Relaxed point defects in YSi2 (I41/amd)

Each is one defect in a periodic cell, named by the atoms that it adds and removes. Nearby atoms may have rearranged, and its site needn't be the most stable one. Unless it was free, the lattice is the bulk crystal's, which may come from another functional.

One Y vacancy (Si36Y17), relaxed in r2SCAN:
53
Lattice="6.0147 6.0147 7.1622 6.0147 -6.0147 7.1622 24.0586 0 14.3245" pbc="T T T"
Si 4.014 -3.007 4.217
Si 3.996 0.993 4.183
Y 6.015 -0.992 5.376
Y 6.015 3.007 5.372
Si 7.97 -3.007 6.571
Si 8.029 0.989 6.56
Si 7.962 -4.998 7.782
Si 7.962 -1.017 7.782
Si 12.029 -0.991 7.767
Si 8.026 3.007 7.762
Y 10.045 -3.007 8.947
Y 10.032 1.01 8.953
Y 14.027 1.01 8.953
Y 10.032 5.005 8.953
Si 12.029 -0.996 10.144
Si 12.029 3.007 10.143
Si 10.011 -0.993 11.345
Si 14.048 -0.993 11.345
Si 14.03 3.007 11.379
Y 16.028 -3.007 12.529
Y 12.029 0.992 12.538
Y 16.044 1.007 12.534
Y 20.044 1.007 12.534
Y 16.044 5.008 12.534
Si 14.044 -0.989 13.723
Si 18.044 -1.006 13.689
Si 22.044 -0.989 13.723
Si 18.044 3.007 13.723
Si 18.044 -3.007 14.925
Si 22.048 -3.007 14.924
Si 18.044 0.991 14.929
Si 22.111 1.017 14.944
Y 20.041 -1.01 16.115
Y 24.059 -1.023 16.121
Y 20.028 3.007 16.109
Si 22.043 -3.007 17.301
Si 18.044 0.996 17.306
Si 22.068 1.06 17.286
Si 26.049 1.06 17.286
Si 22.068 4.955 17.286
Si 24.059 -3.007 18.507
Si 20.062 0.993 18.508
Si 24.059 1.052 18.496
Si 24.059 4.963 18.496
Y 26.059 -1.007 19.696
Y 26.074 3.007 19.692
Si 28.118 -3.007 20.896
Si 24.059 1.006 20.851
Si 28.059 0.989 20.885
Si 28.126 -1.017 22.106
Y 30.073 1.023 23.283
Si 32.064 -1.06 24.448
Si 32.089 3.007 24.463

One Si vacancy (Si35Y18), relaxed in r2SCAN:
53
Lattice="6.0147 6.0147 7.1622 6.0147 -6.0147 7.1622 24.0586 0 14.3245" pbc="T T T"
Si 3.937 1.002 4.101
Y 6.015 -1.02 5.324
Si 8 1.002 6.468
Si 8.01 -0.988 7.734
Si 8.01 2.993 7.734
Si 8.028 -5.012 7.863
Y 10.013 -2.986 8.947
Y 10.021 1.002 8.905
Y 10.013 4.991 8.947
Si 12.029 -0.978 10.094
Si 12.029 2.983 10.094
Si 10.031 -0.974 11.341
Si 14.027 -0.974 11.341
Si 10.031 2.978 11.341
Si 14.027 2.978 11.341
Y 12.029 -2.989 12.487
Y 16.007 -2.972 12.53
Y 16.046 1.002 12.533
Y 20.042 1.002 12.533
Y 16.007 4.976 12.53
Y 12.029 1.002 12.565
Si 14.033 -0.981 13.727
Si 18.044 -1.02 13.734
Si 22.055 -0.981 13.727
Si 14.033 2.986 13.727
Si 18.044 3.025 13.734
Si 18.044 -3.081 14.867
Si 18.044 1.002 14.938
Si 18.044 5.086 14.867
Si 22.045 1.002 15.025
Y 20.052 -5.012 16.067
Y 20.06 -1.024 16.109
Y 24.059 -1.049 16.076
Y 20.06 3.028 16.109
Si 22.044 -3.032 17.276
Si 18.044 1.002 17.29
Si 22.044 5.037 17.276
Si 22.311 1.002 17.437
Si 25.807 1.002 17.437
Si 20.121 1.002 18.426
Si 24.059 -2.981 18.504
Si 24.059 4.986 18.504
Y 26.096 -1.038 19.693
Y 26.096 3.043 19.693
Si 24.059 1.002 20.605
Si 28.087 1.002 20.792
Si 28.07 -3.028 20.889
Si 28.078 -0.988 22.058
Si 28.078 2.993 22.058
Y 30.073 -2.961 23.239
Y 30.073 1.002 23.258
Si 32.088 -0.978 24.438
Si 32.088 2.983 24.438

One interstitial H atom (HSi32Y16), relaxed in r2SCAN with the lattice free:
49
Lattice="0 0.0144 -14.1984 -8.0533 -0.0144 14.1984 0 8.055 14.1921" pbc="T T T"
Si -0.004 0.997 -10.074
Y -2.011 0.999 -5.341
Si -2.011 3.026 -2.993
Y -4.026 0.995 -1.804
Si -2.011 2.993 -0.638
Si -2.011 5.01 0.502
Si -6.037 0.981 0.579
Si -2.011 0.987 0.561
Y -4.029 3.01 1.741
Y -0.01 7.034 1.754
H -2.011 6.505 2.839
Si -2.011 1.051 2.928
Si -2.011 4.88 2.93
Si -6.037 0.992 2.951
Si -4.017 0.983 4.125
Si -4.045 5.001 4.151
Y -6.037 3.001 5.312
Y -2.011 3.009 5.327
Y -2.011 7.033 5.315
Si -8.05 0.987 6.493
Si -4.025 0.987 6.493
Si -4.028 5.02 6.517
Si -8.044 3 7.683
Si -4.031 3 7.683
Si -4.024 7.046 7.668
Y -6.037 0.987 8.859
Y -6.037 5.02 8.852
Y -2.011 5.026 8.853
Si -8.043 3 10.04
Si -4.032 3 10.04
Si -4.027 7.041 10.027
Si -6.037 2.999 11.224
Si -6.037 7.036 11.216
Si -2.011 7.045 11.2
Y -8.049 0.981 12.395
Y -8.045 5.021 12.381
Y -4.03 5.021 12.381
Si -6.037 2.988 13.585
Si -6.037 7.038 13.577
Si -2.011 7.028 13.569
Si -6.037 5.017 14.752
Y -8.045 2.996 15.939
Y -4.011 7.02 15.953
Si -6.037 5.003 17.119
Si -8.03 4.987 18.349
Y -6.037 7.034 19.508
Si -8.046 5.006 20.715
Si -8.05 7.031 21.867
Si -8.047 7.026 24.226

One interstitial F atom (FSi48Y24), relaxed in r2SCAN with the lattice free:
73
Lattice="8.2901 -8.3706 0.005 10.3029 2.0283 -6.7909 28.8962 -4.3017 0.0047" pbc="T T T"
Si 41.315 -9.582 -6.261
Si 41.281 -5.373 -6.263
Si 24.804 -5.321 -6.283
Si 28.894 -5.334 -6.282
Si 20.668 -1.149 -6.257
Si 24.739 -1.134 -6.256
Si 33.025 -5.353 -6.241
Si 37.165 -5.397 -6.234
Si 16.534 -5.255 -6.234
Si 20.673 -5.301 -6.242
Si 28.889 -1.16 -6.239
Si 16.52 -1.124 -6.241
Y 39.279 -7.59 -5.1
Y 35.054 -7.549 -5.093
Y 26.87 -7.375 -5.108
Y 30.973 -7.433 -5.105
Y 22.744 -7.345 -5.114
Y 26.828 -3.276 -5.109
Y 30.955 -3.306 -5.115
Y 35.021 -3.284 -5.087
Y 22.724 -3.218 -5.107
Y 14.421 -3.061 -5.103
Y 18.645 -3.102 -5.096
Y 10.388 1.003 -5.092
F 16.546 -7.359 -4.084
Si 12.445 -5.267 -3.961
Si 24.808 -5.304 -3.96
Si 28.891 -5.344 -3.96
Si 12.358 -1.08 -3.964
Si 37.191 -9.649 -3.925
Si 33.048 -9.545 -3.94
Si 37.172 -5.83 -3.945
Si 33.052 -5.392 -3.934
Si 20.646 -5.257 -3.935
Si 16.528 -4.818 -3.944
Si 20.65 -1.104 -3.946
Si 16.508 -1 -3.932
Si 39.271 -9.609 -2.859
Si 30.962 -5.365 -2.868
Si 35.142 -5.419 -2.856
Si 22.737 -5.283 -2.869
Si 14.511 -5.216 -2.855
Si 18.558 -5.228 -2.857
Si 10.292 -1.13 -2.859
Si 14.429 -1.039 -2.866
Si 35.114 -9.58 -2.845
Si 30.994 -9.509 -2.839
Si 26.875 -9.438 -2.845
Si 26.849 -5.324 -2.832
Y 37.202 -11.667 -1.678
Y 12.438 -7.356 -1.722
Y 16.546 -7.357 -1.747
Y 20.655 -7.359 -1.722
Y 28.928 -7.409 -1.695
Y 33.054 -7.446 -1.702
Y 24.788 -7.349 -1.682
Y 8.297 -3.31 -1.662
Y 12.401 -3.172 -1.724
Y 20.645 -3.2 -1.704
Y 24.772 -3.236 -1.697
Y 16.505 -3.033 -1.66
Si 10.378 -5.262 -0.551
Si 22.697 -5.319 -0.557
Si 6.232 -1.079 -0.553
Si 2.107 -1.021 -0.561
Si 18.606 -9.465 -0.545
Si 26.874 -9.485 -0.535
Si 30.995 -9.507 -0.533
Si 22.714 -9.449 -0.549
Si 18.571 -5.263 -0.549
Si 26.85 -5.32 -0.516
Si 6.22 -5.226 -0.54
Si 14.486 -5.246 -0.546

One interstitial O atom (OSi48Y24), relaxed in r2SCAN with the lattice free:
73
Lattice="8.2672 -8.3131 0.0062 10.276 2.0194 -6.8203 28.8337 -4.2561 0.029" pbc="T T T"
Si 28.846 -5.351 -6.252
Si 41.199 -5.351 -6.299
Si 24.713 -5.277 -6.273
Si 32.965 -5.295 -6.276
Si 37.072 -5.324 -6.297
Si 16.505 -5.237 -6.268
Si 20.589 -5.24 -6.253
Si 28.816 -1.165 -6.268
Si 16.462 -1.082 -6.298
Si 24.692 -1.137 -6.28
Si 41.222 -9.498 -6.25
Si 20.595 -1.171 -6.197
Y 30.929 -7.375 -5.071
Y 35.021 -7.393 -5.114
Y 39.142 -7.433 -5.099
Y 22.663 -7.329 -5.126
Y 26.774 -7.333 -5.091
Y 30.894 -3.252 -5.109
Y 14.42 -3.176 -5.123
Y 22.662 -3.198 -5.098
Y 26.774 -3.225 -5.112
Y 35.016 -3.249 -5.098
Y 18.515 -3.095 -5.124
Y 10.288 1.02 -5.054
Si 33.006 -9.465 -3.958
Si 37.043 -5.439 -3.999
Si 12.377 -5.252 -3.961
Si 24.724 -5.264 -3.958
Si 32.957 -5.309 -3.964
Si 12.391 -1.202 -4.03
Si 16.442 -1.085 -3.983
Si 37.099 -9.484 -3.948
Si 28.855 -5.277 -3.94
Si 16.521 -5.218 -3.947
Si 20.568 -5.229 -3.936
Si 20.58 -1.089 -3.895
Si 30.951 -9.433 -2.851
Si 22.649 -5.258 -2.865
Si 35.008 -5.333 -2.855
Si 14.449 -5.233 -2.859
Si 10.304 -1.246 -2.865
Si 14.406 -1.089 -2.857
Si 35.048 -9.462 -2.837
Si 39.15 -9.503 -2.833
Si 26.751 -9.364 -2.85
O 18.568 -7.853 -2.77
Si 26.786 -5.263 -2.85
Si 30.914 -5.292 -2.833
Si 18.54 -4.966 -2.82
Y 37.104 -11.536 -1.671
Y 32.978 -7.383 -1.705
Y 12.382 -7.304 -1.704
Y 16.522 -7.302 -1.738
Y 20.612 -7.321 -1.735
Y 24.728 -7.32 -1.712
Y 28.858 -7.325 -1.673
Y 8.26 -3.167 -1.706
Y 12.369 -3.198 -1.706
Y 24.731 -3.211 -1.693
Y 16.454 -3.104 -1.691
Y 20.625 -3.13 -1.678
Si 22.669 -5.254 -0.554
Si 6.204 -5.187 -0.554
Si 6.198 -1.038 -0.576
Si 18.586 -9.489 -0.458
Si 30.931 -9.454 -0.544
Si 22.665 -9.385 -0.545
Si 26.8 -9.428 -0.542
Si 18.553 -5.276 -0.527
Si 26.802 -5.261 -0.53
Si 10.322 -5.205 -0.544
Si 14.444 -5.233 -0.549
Si 2.057 -1.017 -0.54

One interstitial B atom (BSi48Y24), relaxed in r2SCAN with the lattice free:
73
Lattice="8.1908 -7.8875 -0.0902 -1.9312 -9.8258 -7.2282 -4.1654 27.5367 0.0569" pbc="T T T"
Si 0.09 10.818 -6.741
Si -3.981 14.725 -6.675
Si 4.21 -12.845 -6.632
Si 0.148 -8.87 -6.581
Si 4.204 -4.853 -6.566
Si 0.099 -0.894 -6.623
Si 0.088 2.912 -6.628
Si 0.087 6.874 -6.619
Si -4.034 10.826 -6.567
Si 4.148 -8.865 -6.508
Si 0.073 -4.919 -6.49
Si -4.007 6.938 -6.53
Y 2.232 8.78 -5.818
Y 2.153 -2.926 -5.454
Y 2.131 4.955 -5.465
Y -2.037 12.797 -5.531
Y 2.121 -6.88 -5.402
Y -1.918 1.037 -5.397
Y 2.151 1.027 -5.447
Y -1.993 8.907 -5.404
Y 2.023 12.708 -5.419
Y -2.046 16.694 -5.386
Y -1.981 -2.965 -5.342
Y -1.902 5.022 -5.338
Si 0.11 -0.97 -4.258
Si -0.298 10.929 -4.254
Si 4.135 -8.867 -4.168
Si 0.013 -4.933 -4.152
Si 4.222 -4.903 -4.224
Si 4.229 -0.942 -4.23
Si 0.159 3.049 -4.226
Si 4.118 3.002 -4.227
Si -4.099 14.745 -4.245
Si -0.079 14.711 -4.197
Si 0.125 7.116 -4.069
B 0.389 9.086 -4.061
Si -4.267 18.642 -4.109
Si 1.777 10.303 -3.273
Si 6.272 -8.849 -3.185
Si 2.136 -4.902 -3.141
Si 2.156 -0.976 -3.127
Si -1.875 2.982 -3.069
Si 1.966 14.662 -3.054
Si -2.146 18.651 -3.051
Si 2.134 2.981 -2.973
Si -2.106 14.696 -3.007
Si 2.21 6.843 -2.927
Si -1.98 6.913 -2.893
Si -2.153 10.896 -2.806
Y 4.149 -6.894 -1.925
Y 0.059 -2.965 -1.893
Y 4.174 -2.952 -1.907
Y 0.088 0.995 -1.895
Y 4.086 12.763 -1.874
Y 4.12 0.98 -1.801
Y 0.043 4.969 -1.756
Y 4.11 8.808 -1.811
Y -0.07 12.77 -1.779
Y -0.046 16.692 -1.832
Y 4.074 4.917 -1.72
Y -0.146 8.854 -1.505
Si 2.036 10.833 -0.875
Si 6.177 -4.918 -0.81
Si 2.133 -0.974 -0.769
Si 2.014 18.641 -0.769
Si 2.029 14.736 -0.671
Si -2.053 18.701 -0.677
Si -2.072 22.571 -0.725
Si 6.106 -1.007 -0.586
Si 2.032 2.951 -0.582
Si 2.019 6.882 -0.557
Si -2.041 14.801 -0.597
Si 6.088 2.952 -0.527
